Relaxed structures from a DFT study of Ta in place of Hf paired with N in place of O at the 180° domain wall on (010) in polar orthorhombic (Pca21) Hf0.5Zr0.5O2

They can include metastable forms and reference structures, such as a clean host or a free molecule. Learned potentials proposed many of the starting structures, and made any amorphous part.

The defect with the wall at one place (Hf27NO111TaZr28), relaxed in r2SCAN+rVV10:
168
Lattice="5.0629 5.2509 0 -5.0629 5.2509 0 0.001 0.0001 35.2089" pbc="T T T"
O -1.265 1.376 0.223
O -3.812 6.509 0.226
O 1.25 6.508 0.226
O -1.265 6.627 0.224
Hf 0.027 2.806 1.157
Zr -2.506 5.077 1.162
Zr 2.557 5.077 1.162
Hf 0.027 8.057 1.157
O 1.904 3.272 2.11
O -0.618 4.56 2.138
O 1.904 8.523 2.11
O -0.618 9.811 2.138
O -0.607 1.933 2.884
O -3.151 5.9 2.908
O 1.912 5.9 2.909
O -0.607 7.185 2.884
Hf 0.045 0.174 3.861
Hf 0.045 5.425 3.861
Zr -2.487 7.705 3.853
Zr 2.576 7.705 3.853
O -1.215 3.862 4.818
O -3.761 4.011 4.816
O 1.301 4.011 4.816
O -1.215 9.113 4.818
O 1.302 1.386 5.237
O -1.214 6.487 5.234
O 3.849 6.487 5.234
O 1.302 6.637 5.237
Hf 0.043 2.797 6.19
Zr -2.488 5.079 6.196
Zr 2.574 5.079 6.196
Hf 0.043 8.048 6.19
O -3.154 3.274 7.144
O 1.909 3.273 7.144
O -0.611 4.556 7.169
O -0.611 9.807 7.169
O -0.622 1.932 7.914
O -3.163 5.894 7.942
O 1.9 5.894 7.943
O -0.622 7.183 7.914
Hf 0.021 0.177 8.893
Hf 0.021 5.428 8.893
Zr -2.512 7.698 8.887
Zr 2.551 7.698 8.887
O 1.244 3.878 9.826
O -1.272 3.996 9.829
O 3.791 3.996 9.829
O 1.244 9.129 9.826
O 1.273 1.371 10.272
O -1.243 6.504 10.275
O 3.82 6.504 10.275
O 1.272 6.622 10.273
Hf -0.021 2.801 11.205
Zr -2.551 5.072 11.21
Zr 2.512 5.072 11.211
Hf -0.021 8.052 11.205
O -1.897 3.268 12.161
O 0.625 4.553 12.189
O -1.897 8.52 12.161
O 0.626 9.803 12.19
O 0.611 1.925 12.929
O 0.609 7.178 12.931
O -1.908 5.896 12.955
O 3.153 5.897 12.955
Hf -0.047 0.167 13.908
Hf -0.048 5.417 13.909
Zr -2.579 7.701 13.901
Zr 2.483 7.704 13.901
O 1.21 3.849 14.872
O -1.307 4.013 14.873
O 3.758 4.013 14.874
O 1.209 9.102 14.878
O -1.306 1.391 15.278
O -3.853 6.471 15.279
O 1.209 6.475 15.28
O -1.307 6.641 15.282
Hf -0.044 2.786 16.243
Zr 2.486 5.08 16.247
Hf -0.046 8.04 16.243
Zr -2.576 5.079 16.254
O -1.876 3.288 17.223
O 0.64 4.531 17.241
O -1.88 8.54 17.225
O 0.649 9.772 17.263
O 0.642 1.9 17.939
O 0.631 7.158 17.946
O -1.885 5.913 17.971
O 3.175 5.915 17.961
Hf -0.059 0.164 18.948
Hf -0.045 5.405 18.94
Zr -2.587 7.709 18.937
Zr 2.466 7.713 18.935
O 1.186 3.826 19.907
O -1.318 4.031 19.913
O 3.75 4.025 19.922
O 1.198 9.096 19.967
O -1.318 1.416 20.279
O -3.869 6.458 20.33
O 1.197 6.463 20.311
O -1.311 6.643 20.311
Hf -0.065 2.786 21.275
Zr -2.56 5.092 21.294
Zr 2.485 5.09 21.313
Hf -0.062 8.017 21.285
O -1.895 8.503 22.242
O -1.885 3.311 22.253
O 0.636 4.516 22.288
O 0.63 9.787 22.381
O 0.664 1.892 22.985
O -1.85 5.916 23
N 3.28 5.913 23.023
O 0.645 7.162 22.977
Ta -0.128 0.226 23.894
Hf -0.02 5.417 23.984
Zr -2.553 7.703 23.976
Zr 2.502 7.707 23.98
O -1.277 4.029 24.949
O 3.826 4.053 24.931
O 1.251 3.843 24.955
O 1.23 9.094 24.972
O -3.888 6.443 25.29
O -1.305 6.66 25.35
O -1.282 1.405 25.386
O 1.221 6.472 25.355
Hf -0.023 2.807 26.323
Zr -2.584 5.083 26.305
Zr 2.517 5.094 26.327
Hf -0.016 8.051 26.315
O -1.856 3.304 27.295
O 0.668 4.545 27.321
O -1.865 8.552 27.274
O 0.66 9.787 27.334
O 0.671 1.908 28.003
O -1.863 5.924 28.032
O 3.201 5.923 28.049
O 0.661 7.169 28.019
Hf -0.023 0.173 29.023
Hf -0.028 5.425 29.013
Zr -2.552 7.711 29.001
Zr 2.505 7.717 29.011
O 1.23 3.856 29.979
O -1.287 4.025 29.981
O 3.776 4.021 29.976
O 1.23 9.11 29.988
O -1.288 1.397 30.392
O -3.833 6.489 30.385
O 1.227 6.486 30.389
O -1.289 6.647 30.387
Hf -0.029 2.803 31.35
Zr -2.562 5.085 31.357
Zr 2.5 5.084 31.354
Hf -0.031 8.051 31.351
O -1.893 3.281 32.307
O 0.626 4.561 32.331
O -1.895 8.53 32.305
O 0.624 9.812 32.331
O 0.636 1.935 33.072
O -1.885 5.902 33.101
O 3.176 5.901 33.1
O 0.635 7.187 33.074
Zr -2.541 7.704 34.047
Zr 2.522 7.704 34.047
Hf -0.012 0.182 34.053
Hf -0.011 5.433 34.054
O -1.235 3.884 34.986
O -3.783 4.001 34.989
O 1.28 4.001 34.99
O -1.236 9.135 34.986

The defect with the wall at one place (Hf27NO111TaZr28), relaxed in r2SCAN+rVV10:
168
Lattice="5.0629 5.2509 0 -5.0629 5.2509 0 0.001 0.0001 35.2089" pbc="T T T"
O -1.209 1.369 0.22
O -3.757 6.503 0.222
O 1.306 6.503 0.222
O -1.21 6.62 0.22
Hf 0.083 2.8 1.155
Zr -2.449 5.071 1.16
Zr 2.614 5.071 1.161
Hf 0.084 8.051 1.155
O -3.103 3.268 2.11
O 1.96 3.268 2.108
O -0.562 4.553 2.136
O -0.563 9.803 2.138
O -0.549 1.925 2.878
O -3.093 5.897 2.902
O 1.972 5.895 2.904
O -0.548 7.175 2.878
Zr -2.421 7.701 3.85
Hf 0.11 0.167 3.858
Hf 0.11 5.415 3.86
Zr 2.641 7.702 3.853
O -1.147 3.849 4.822
O -3.694 4.014 4.821
O 1.369 4.009 4.823
O -1.146 9.101 4.824
O -1.147 1.221 5.23
O -1.149 6.473 5.225
O -3.694 6.64 5.228
O 1.367 6.639 5.229
Hf 0.109 2.784 6.195
Zr -2.426 5.083 6.202
Zr 2.64 5.074 6.2
Hf 0.106 8.038 6.191
O -3.121 3.287 7.166
O 1.942 3.285 7.177
O -0.581 4.526 7.191
O -0.582 9.775 7.21
O -0.571 1.903 7.899
O -3.119 5.916 7.919
O 1.953 5.909 7.911
O -0.578 7.152 7.884
Hf 0.112 0.157 8.907
Hf 0.114 5.406 8.883
Zr -2.405 7.71 8.898
Zr 2.653 7.711 8.877
O -1.144 3.847 9.864
O -3.677 4.03 9.86
O 1.363 4.015 9.867
O -1.113 9.072 9.911
O 1.372 6.661 10.219
O -1.13 1.224 10.29
O -1.131 6.448 10.254
O -3.679 6.642 10.265
Hf 0.12 2.793 11.218
Zr -2.424 5.08 11.243
Hf 0.138 8.003 11.235
Zr 2.615 5.11 11.273
O -3.11 3.307 12.182
O 1.955 3.254 12.191
O -0.614 4.489 12.259
O -0.499 9.806 12.317
N 1.929 5.936 12.95
O -0.674 7.152 12.896
O -0.482 1.878 12.982
O -3.213 5.878 12.986
Ta 0.076 0.17 13.929
Hf 0.135 5.442 13.896
Zr -2.464 7.71 13.922
Zr 2.616 7.658 13.881
O -1.184 3.825 14.941
O 1.343 4.01 14.913
O -3.763 4.072 14.855
O -1.155 9.142 14.851
O -1.121 1.165 15.257
O 1.324 1.373 15.281
O -1.169 6.509 15.298
O 1.366 6.676 15.357
Hf 0.085 2.806 16.262
Zr -2.427 5.085 16.255
Zr 2.605 5.089 16.274
Hf 0.075 8.056 16.267
O -3.152 3.313 17.231
O 1.931 3.291 17.23
O -0.591 4.545 17.278
O -0.614 9.79 17.264
O -0.618 1.908 17.944
O -3.141 5.928 17.977
O 1.926 5.918 18
O -0.59 7.171 17.969
Hf 0.086 0.173 18.957
Hf 0.086 5.425 18.974
Zr -2.442 7.711 18.958
Zr 2.612 7.716 18.951
O -1.169 3.855 19.929
O -3.716 4.025 19.924
O 1.349 4.022 19.925
O -1.167 9.11 19.929
O -1.166 1.237 20.327
O -1.169 6.487 20.337
O -3.715 6.646 20.331
O 1.35 6.649 20.34
Hf 0.091 2.8 21.298
Zr -2.442 5.083 21.305
Zr 2.625 5.086 21.303
Hf 0.091 8.054 21.3
O -3.109 3.28 22.253
O 1.956 3.279 22.251
O -0.564 4.56 22.276
O -0.564 9.813 22.277
O -0.577 1.934 23.018
O -3.118 5.902 23.046
O 1.947 5.901 23.047
O -0.575 7.186 23.02
Hf 0.072 0.182 24.003
Hf 0.072 5.432 24.001
Zr -2.461 7.704 23.995
Zr 2.601 7.703 23.996
O 1.295 3.884 24.932
O -1.22 4.001 24.936
O 3.843 4.001 24.936
O 1.295 9.135 24.933
O -1.191 1.258 25.381
O 1.324 1.376 25.378
O -1.191 6.508 25.381
O 1.324 6.626 25.379
Hf 0.033 2.806 26.315
Zr -2.497 5.077 26.32
Zr 2.565 5.077 26.32
Hf 0.033 8.057 26.315
O -1.845 3.272 27.265
O -4.385 4.56 27.294
O 0.678 4.56 27.294
O -1.845 8.523 27.265
O 0.668 1.933 28.039
O 0.668 7.184 28.039
O -1.85 5.9 28.064
O 3.213 5.9 28.064
Hf 0.017 0.173 29.019
Hf 0.017 5.424 29.019
Zr -2.514 7.705 29.011
Zr 2.548 7.705 29.011
O 1.276 3.861 29.974
O -1.24 4.011 29.972
O 3.822 4.011 29.972
O 1.276 9.112 29.974
O -1.24 1.385 30.393
O -3.786 6.486 30.39
O 1.276 6.486 30.39
O -1.24 6.636 30.393
Hf 0.019 2.797 31.348
Hf 0.019 8.048 31.348
Zr -2.513 5.078 31.355
Zr 2.55 5.078 31.354
O -1.846 3.273 32.3
O -4.39 4.555 32.325
O 0.673 4.556 32.325
O -1.846 8.524 32.3
O 0.685 1.931 33.071
O -1.836 5.894 33.099
O 3.227 5.894 33.099
O 0.685 7.182 33.071
Zr -2.488 7.698 34.046
Zr 2.575 7.698 34.046
Hf 0.042 0.176 34.052
Hf 0.042 5.427 34.052
O -1.18 3.877 34.982
O -3.727 3.996 34.986
O 1.336 3.996 34.986
O -1.18 9.128 34.983

The defect with the wall at one place (Hf27NO111TaZr28), relaxed in r2SCAN+rVV10:
168
Lattice="5.0629 5.2509 0 -5.0629 5.2509 0 0.001 0.0001 35.2089" pbc="T T T"
O -1.27 1.373 0.224
O -3.817 6.506 0.227
O 1.246 6.506 0.227
O -1.27 6.624 0.224
Hf 0.022 2.804 1.157
Zr -2.511 5.075 1.163
Zr 2.552 5.074 1.163
Hf 0.022 8.055 1.158
O 1.899 3.27 2.111
O -0.623 4.557 2.139
O 1.899 8.521 2.11
O -0.623 9.808 2.139
O -0.612 1.931 2.884
O -3.156 5.898 2.909
O 1.907 5.898 2.909
O -0.612 7.182 2.884
Hf 0.04 0.171 3.861
Hf 0.04 5.422 3.861
Zr -2.492 7.703 3.854
Zr 2.571 7.703 3.854
O -1.22 3.859 4.819
O -3.766 4.009 4.816
O 1.297 4.009 4.816
O -1.22 9.11 4.818
O 1.298 1.383 5.237
O -1.219 6.484 5.235
O 3.844 6.484 5.235
O 1.298 6.635 5.238
Hf 0.038 2.795 6.19
Zr -2.493 5.077 6.196
Zr 2.57 5.077 6.197
Hf 0.038 8.046 6.19
O 1.904 3.271 7.144
O 1.903 8.523 7.145
O -0.615 4.553 7.169
O -0.616 9.804 7.169
O -0.627 1.93 7.914
O -3.168 5.892 7.942
O 1.896 5.892 7.944
O -0.627 7.18 7.915
Hf 0.017 0.175 8.893
Hf 0.016 5.425 8.894
Zr -2.517 7.695 8.887
Zr 2.546 7.698 8.888
O 1.239 3.874 9.823
O -1.277 3.994 9.829
O 3.788 3.993 9.83
O 1.239 9.128 9.83
O 1.268 1.366 10.272
O -1.248 6.502 10.275
O 3.815 6.502 10.272
O 1.267 6.62 10.273
Hf -0.025 2.796 11.205
Zr -2.554 5.071 11.214
Zr 2.507 5.071 11.208
Hf -0.026 8.05 11.205
O -1.897 3.267 12.162
O 0.621 4.551 12.182
O -1.901 8.52 12.164
O 0.629 9.793 12.203
O 0.613 1.918 12.926
O 3.147 5.898 12.946
O 0.601 7.178 12.933
O -1.913 5.895 12.956
Hf -0.06 0.167 13.912
Hf -0.046 5.409 13.904
Zr -2.588 7.704 13.901
Zr 2.466 7.707 13.899
O 1.188 3.832 14.862
O -1.316 4.021 14.869
O 3.753 4.015 14.877
O 1.2 9.103 14.922
O -1.316 1.408 15.246
O -3.865 6.463 15.296
O 1.201 6.467 15.277
O -1.308 6.636 15.278
Hf -0.062 2.786 16.233
Hf -0.058 8.017 16.244
Zr -2.557 5.089 16.252
Zr 2.488 5.087 16.272
O -1.887 3.307 17.21
O 0.635 4.515 17.247
O -1.897 8.5 17.199
O 0.63 9.787 17.339
O 0.66 1.892 17.946
O 0.641 7.162 17.939
O -1.854 5.912 17.962
N 3.276 5.909 17.986
Ta -0.129 0.224 18.854
Hf -0.021 5.416 18.944
Zr -2.555 7.702 18.934
Zr 2.5 7.706 18.939
O 1.25 3.841 19.915
O -1.278 4.027 19.909
O 3.825 4.053 19.892
O 1.228 9.093 19.931
O -3.889 6.441 20.249
O -1.283 1.404 20.345
O 1.219 6.47 20.315
O -1.307 6.66 20.309
Hf -0.023 2.806 21.283
Zr -2.585 5.083 21.266
Zr 2.516 5.093 21.287
Hf -0.017 8.049 21.274
O -1.862 8.552 22.237
O -1.854 3.304 22.256
O 0.67 4.542 22.283
O 0.662 9.783 22.296
O 0.672 1.905 22.96
O -1.863 5.923 22.99
O 3.202 5.923 23.007
O 0.662 7.166 22.977
Hf -0.027 0.17 23.983
Hf -0.031 5.423 23.972
Zr -2.556 7.711 23.961
Zr 2.501 7.717 23.97
O 1.226 3.849 24.946
O -1.291 4.03 24.948
O 3.773 4.026 24.944
O 1.226 9.103 24.955
O -1.291 1.404 25.348
O -3.837 6.48 25.341
O 1.223 6.477 25.345
O -1.292 6.654 25.343
Hf -0.028 2.798 26.314
Zr -2.562 5.088 26.322
Zr 2.5 5.087 26.319
Hf -0.031 8.045 26.316
O -1.866 3.296 27.293
O 0.655 4.54 27.318
O -1.867 8.545 27.291
O 0.653 9.791 27.318
O 0.655 1.913 28.014
O -1.865 5.921 28.041
O 3.196 5.92 28.04
O 0.653 7.165 28.016
Hf -0.031 0.171 29.016
Hf -0.03 5.421 29.017
Zr -2.562 7.712 29.009
Zr 2.501 7.712 29.009
O 1.224 3.855 29.983
O -1.292 4.022 29.98
O 3.77 4.022 29.98
O 1.224 9.106 29.983
O -1.294 1.394 30.389
O -3.841 6.484 30.387
O 1.222 6.483 30.388
O -1.294 6.644 30.39
Hf -0.036 2.799 31.351
Zr -2.568 5.082 31.357
Zr 2.495 5.082 31.357
Hf -0.036 8.05 31.351
O -1.899 3.276 32.306
O 0.62 4.557 32.332
O -1.899 8.527 32.306
O 0.62 9.808 32.332
O 0.631 1.932 33.073
O -1.891 5.899 33.101
O 3.172 5.899 33.101
O 0.631 7.183 33.073
Zr -2.546 7.701 34.047
Zr 2.517 7.701 34.048
Hf -0.016 0.179 34.054
Hf -0.016 5.43 34.054
O -1.24 3.882 34.987
O -3.788 3.998 34.99
O 1.275 3.998 34.99
O -1.24 9.133 34.987

The defect with the wall at one place (Hf27NO111TaZr28), relaxed in r2SCAN+rVV10:
168
Lattice="5.0629 5.2509 0 -5.0629 5.2509 0 0.001 0.0001 35.2089" pbc="T T T"
O -1.271 1.373 0.224
O -3.818 6.506 0.226
O 1.245 6.506 0.226
O -1.271 6.624 0.224
Hf 0.021 2.804 1.158
Zr -2.511 5.075 1.163
Zr 2.551 5.075 1.163
Hf 0.021 8.055 1.158
O 1.897 3.272 2.113
O -0.626 4.556 2.141
O 1.897 8.523 2.112
O -0.626 9.807 2.141
O -0.613 1.93 2.883
O -3.157 5.899 2.908
O 1.906 5.899 2.908
O -0.613 7.181 2.883
Hf 0.042 0.171 3.861
Hf 0.042 5.422 3.861
Zr -2.489 7.705 3.854
Zr 2.574 7.705 3.854
O -1.217 3.856 4.826
O -3.764 4.015 4.824
O 1.299 4.015 4.824
O -1.217 9.107 4.825
O 1.299 1.392 5.234
O -1.217 6.479 5.232
O 3.846 6.479 5.232
O 1.3 6.643 5.234
Hf 0.037 2.792 6.195
Zr -2.494 5.082 6.201
Zr 2.569 5.082 6.202
Hf 0.037 8.043 6.194
O 1.878 3.288 7.169
O -0.643 4.536 7.196
O 1.876 8.54 7.17
O -0.643 9.788 7.195
O -0.643 1.911 7.898
O -3.186 5.913 7.925
O 1.876 5.913 7.924
O -0.643 7.162 7.898
Hf 0.036 0.165 8.896
Hf 0.035 5.417 8.897
Zr -2.496 7.706 8.89
Zr 2.567 7.706 8.89
O -1.223 3.852 9.862
O -3.767 4.016 9.863
O 1.296 4.016 9.858
O -1.22 9.103 9.861
O 1.298 1.387 10.271
O -1.22 6.479 10.268
O 3.843 6.478 10.265
O 1.297 6.641 10.271
Hf 0.038 2.792 11.229
Zr -2.494 5.079 11.239
Zr 2.57 5.078 11.235
Hf 0.036 8.044 11.231
O 1.904 3.269 12.184
O -0.617 4.553 12.205
O 1.892 8.531 12.197
O -0.621 9.804 12.211
O -0.635 1.928 12.945
O -3.172 5.893 12.99
O 1.89 5.895 12.977
O -0.631 7.181 12.954
Hf 0.011 0.174 13.933
Hf 0.022 5.421 13.926
Zr -2.522 7.7 13.932
Zr 2.538 7.698 13.933
O 1.223 3.86 14.852
O -1.281 3.998 14.861
O 3.788 3.995 14.874
O 1.232 9.134 14.913
O 1.264 1.358 15.331
O -1.242 6.498 15.312
O 3.81 6.51 15.288
O 1.262 6.616 15.308
Hf -0.036 2.8 16.232
Hf -0.035 8.03 16.248
Zr -2.535 5.079 16.254
Zr 2.514 5.08 16.275
O -1.903 3.282 17.188
O 0.617 4.535 17.226
O -1.916 8.476 17.178
O 0.61 9.804 17.321
O 0.623 1.906 17.974
O -1.883 5.893 17.989
N 3.245 5.885 18.019
O 0.612 7.179 17.965
Ta -0.137 0.226 18.861
Hf -0.022 5.419 18.949
Zr -2.557 7.695 18.937
Zr 2.499 7.702 18.943
O 1.249 3.847 19.91
O -1.278 4.018 19.905
O 3.824 4.039 19.893
O 1.225 9.102 19.922
O -3.886 6.446 20.258
O 1.221 6.476 20.323
O -1.305 6.653 20.316
O -1.28 1.398 20.354
Hf -0.022 2.806 21.283
Zr -2.584 5.08 21.265
Zr 2.516 5.09 21.287
Hf -0.015 8.05 21.273
O -1.865 8.549 22.237
O -1.858 3.301 22.254
O 0.668 4.542 22.281
O 0.66 9.784 22.294
O 0.667 1.906 22.964
O -1.867 5.92 22.992
O 3.197 5.92 23.009
O 0.657 7.167 22.981
Hf -0.028 0.169 23.982
Hf -0.033 5.422 23.973
Zr -2.557 7.709 23.962
Zr 2.499 7.715 23.97
O 1.225 3.849 24.945
O -1.292 4.027 24.948
O 3.772 4.024 24.943
O 1.225 9.102 24.954
O -1.292 1.402 25.348
O -3.838 6.479 25.342
O 1.223 6.476 25.346
O -1.293 6.652 25.344
Hf -0.029 2.797 26.314
Zr -2.563 5.087 26.322
Zr 2.499 5.086 26.319
Hf -0.031 8.044 26.316
O -1.867 3.295 27.292
O 0.654 4.54 27.317
O -1.868 8.544 27.29
O 0.652 9.79 27.318
O 0.654 1.913 28.014
O -1.866 5.92 28.041
O 3.195 5.919 28.04
O 0.652 7.164 28.016
Hf -0.032 0.17 29.016
Hf -0.031 5.42 29.017
Zr -2.563 7.711 29.009
Zr 2.5 7.711 29.009
O 1.223 3.855 29.982
O -1.293 4.021 29.98
O 3.77 4.021 29.98
O 1.223 9.106 29.982
O -1.295 1.393 30.389
O -3.842 6.483 30.387
O 1.222 6.483 30.388
O -1.295 6.644 30.389
Hf -0.037 2.798 31.351
Zr -2.568 5.082 31.357
Zr 2.495 5.082 31.357
Hf -0.037 8.049 31.35
O -1.9 3.276 32.306
O 0.619 4.557 32.331
O -1.9 8.527 32.306
O 0.619 9.808 32.331
O 0.631 1.932 33.072
O -1.891 5.898 33.101
O 3.172 5.899 33.1
O 0.631 7.183 33.072
Zr -2.547 7.701 34.047
Zr 2.516 7.701 34.048
Hf -0.017 0.179 34.054
Hf -0.017 5.43 34.054
O -1.241 3.882 34.987
O -3.788 3.998 34.99
O 1.275 3.998 34.99
O -1.241 9.133 34.987

The defect with the wall at one place (Hf27NO111TaZr28), relaxed in r2SCAN+rVV10:
168
Lattice="5.0629 5.2509 0 -5.0629 5.2509 0 0.001 0.0001 35.2089" pbc="T T T"
O -1.216 1.371 0.216
O -3.763 6.505 0.219
O 1.3 6.505 0.219
O -1.216 6.622 0.216
Hf 0.077 2.802 1.153
Zr -2.456 5.073 1.159
Zr 2.607 5.073 1.159
Hf 0.077 8.053 1.153
O -3.11 3.27 2.107
O 1.953 3.27 2.107
O -0.57 4.554 2.135
O -0.57 9.805 2.135
O -0.555 1.927 2.876
O -3.1 5.898 2.901
O 1.963 5.898 2.901
O -0.555 7.178 2.876
Zr -2.429 7.704 3.85
Zr 2.634 7.703 3.85
Hf 0.102 0.168 3.857
Hf 0.102 5.419 3.857
O -1.155 3.852 4.821
O -3.701 4.014 4.82
O 1.361 4.014 4.819
O -1.155 9.103 4.822
O -1.156 1.225 5.226
O -1.156 6.476 5.226
O -3.703 6.642 5.228
O 1.361 6.642 5.228
Hf 0.099 2.789 6.192
Zr -2.431 5.08 6.199
Zr 2.631 5.08 6.2
Hf 0.1 8.04 6.192
O -3.126 3.288 7.17
O 1.937 3.288 7.168
O -0.583 4.533 7.194
O -0.584 9.783 7.195
O -0.581 1.907 7.892
O -3.124 5.914 7.917
O 1.94 5.912 7.919
O -0.58 7.157 7.891
Hf 0.104 0.163 8.894
Hf 0.104 5.412 8.895
Zr -2.426 7.706 8.886
Zr 2.637 7.707 8.889
O -1.149 3.843 9.865
O -3.696 4.022 9.865
O 1.367 4.018 9.866
O -1.148 9.095 9.867
O -1.148 1.218 10.264
O -1.15 6.47 10.259
O -3.696 6.646 10.261
O 1.366 6.645 10.263
Hf 0.108 2.786 11.235
Zr -2.428 5.085 11.243
Zr 2.638 5.077 11.241
Hf 0.105 8.039 11.232
O -3.121 3.287 12.206
O 1.941 3.286 12.216
O -0.581 4.53 12.229
O -0.584 9.778 12.249
O -0.579 1.905 12.938
O -0.582 7.155 12.926
O -3.126 5.918 12.958
O 1.947 5.911 12.954
Hf 0.101 0.162 13.946
Hf 0.106 5.41 13.924
Zr -2.413 7.713 13.939
Zr 2.643 7.71 13.919
O -1.151 3.854 14.892
O -3.688 4.025 14.888
O 1.355 4.011 14.9
O -1.124 9.085 14.944
O -1.139 1.234 15.335
O -1.139 6.461 15.298
O -3.689 6.636 15.305
O 1.364 6.652 15.271
Hf 0.116 2.801 16.25
Zr -2.428 5.076 16.273
Zr 2.61 5.11 16.317
Hf 0.134 8.016 16.266
O 1.98 3.238 17.204
O -3.075 3.283 17.185
O -0.581 4.517 17.264
O -0.469 9.826 17.329
O -0.47 1.896 18.037
O -3.194 5.859 18.039
N 1.963 5.908 18.033
O -0.643 7.175 17.955
Hf 0.109 5.455 18.935
Zr 2.591 7.662 18.924
Ta 0.046 0.187 18.969
Zr -2.487 7.687 18.952
O 1.247 9.182 19.828
O 1.305 3.858 19.921
O -1.209 4.007 19.922
O 3.86 4.044 19.864
O -1.157 1.224 20.32
O 1.285 1.334 20.315
O -1.203 6.54 20.338
O 1.329 6.669 20.41
Hf 0.021 2.819 21.274
Zr -2.484 5.076 21.259
Zr 2.546 5.085 21.27
Hf 0.025 8.072 21.281
O -1.855 3.265 22.219
O -4.375 4.558 22.248
O -1.857 8.532 22.206
O 0.673 4.563 22.263
O 0.668 1.931 22.988
O -1.856 5.903 23.009
O 3.208 5.908 23.007
O 0.64 7.199 23.016
Hf 0.009 0.175 23.967
Hf 0.003 5.429 23.979
Zr -2.524 7.707 23.959
Zr 2.532 7.71 23.968
O 1.265 3.857 24.936
O -1.254 4.018 24.932
O 3.811 4.018 24.927
O 1.264 9.113 24.938
O -1.25 1.394 25.339
O -3.797 6.482 25.337
O 1.267 6.482 25.347
O -1.255 6.646 25.345
Hf 0.011 2.795 26.305
Zr -2.523 5.086 26.314
Zr 2.544 5.083 26.312
Hf 0.01 8.047 26.306
O -1.829 3.291 27.279
O -4.373 4.54 27.306
O 0.692 4.539 27.306
O -1.828 8.542 27.279
O 0.694 1.913 28.006
O -1.828 5.916 28.036
O 3.236 5.917 28.033
O 0.691 7.166 28.009
Hf 0.013 0.169 29.01
Hf 0.013 5.42 29.009
Zr -2.518 7.709 29.002
Zr 2.544 7.709 29.002
O 1.269 3.854 29.973
O -1.248 4.019 29.971
O 3.815 4.019 29.971
O 1.269 9.106 29.973
O -1.248 1.392 30.38
O -3.794 6.482 30.379
O 1.269 6.482 30.378
O -1.248 6.642 30.381
Hf 0.011 2.796 31.344
Hf 0.011 8.047 31.344
Zr -2.52 5.081 31.351
Zr 2.542 5.081 31.351
O -1.851 3.275 32.298
O 0.669 4.555 32.323
O -1.85 8.526 32.298
O 0.669 9.806 32.323
O 0.682 1.93 33.065
O -1.839 5.897 33.093
O 3.224 5.897 33.093
O 0.683 7.181 33.065
Hf 0.036 0.177 34.048
Hf 0.036 5.428 34.048
Zr -2.493 7.699 34.042
Zr 2.569 7.7 34.042
O -1.186 3.879 34.98
O -3.734 3.997 34.983
O 1.329 3.997 34.983
O -1.186 9.13 34.98
